Ta2WTe4S2 (Cm)

This crystal was derived from Ta2WTe6 (C2/m; itself a constructed crystal) by replacing 33.3% of the Te by S in an ordered pattern.

How was it computed?
VASP relaxed the cell in r2SCAN+D3(BJ), with PBE PAW potentials (S, Te, Ta_pv, W_sv), a 450 eV cutoff, Gaussian smearing of 0.1 eV. A copy was also relaxed with rev-vdW-DF2 (VASP).

Computing times, on virtual CPUs of a shared Intel Xeon server
Method | k-points | One run
r2SCAN+D3(BJ) (VASP) | 8×8×8 | not given
r2SCAN+D3(BJ) (GPAW) | 8×8×8 | 16 min on 8 CPUs
rev-vdW-DF2 (VASP) | 8×8×8 | not given
One run is the wall time to compute the 9-atom cell from scratch, at fixed geometry with those k-points, plus any analysis of its bands, orbitals and charges, which differs between methods.

A machine-learned potential finds that this structure, once disturbed, distorts and gains at least 9 meV per atom. The formation energy's elemental references include the S8 molecule. The density of states is a broadened average over interpolated bands, and can be 20% or more from the value at the Fermi level itself.

Where are the atoms?
{"space_group": "Cm (No. 8)", "abc_angstrom": [14.552, 3.528, 9.512], "angles": [90, 116.77, 90], "sites": [["Te", "2a", 0.999, 0, 0.6938], ["Te", "2a", 0.9866, 0, 0.2808], ["Te", "2a", 0.6935, 0, 0.631], ["S", "2a", 0.2714, 0, 0.3988], ["Te", "2a", 0.6657, 0, 0.0385], ["S", "2a", 0.3777, 0, 0.9563], ["Ta", "2a", 0.6372, 0, 0.2978], ["Ta", "2a", 0.3598, 0, 0.7006], ["W", "2a", 0.0092, 0, 0.0025]]}

What does the calculation predict?
Property | Method and value
Formation energy (eV/atom) | r2SCAN+D3(BJ) gives −0.545, rev-vdW-DF2 gives −0.490
Volume per atom (Å³) | r2SCAN+D3(BJ) gives 24.22, rev-vdW-DF2 gives 24.05
Density of states within 0.4 eV of E_F (states/eV per atom) | r2SCAN+D3(BJ) gives 0.27, rev-vdW-DF2 gives 0.32

It has no band gap in r2SCAN+D3(BJ), and the states at the Fermi level are mainly W d, Ta d and Te p.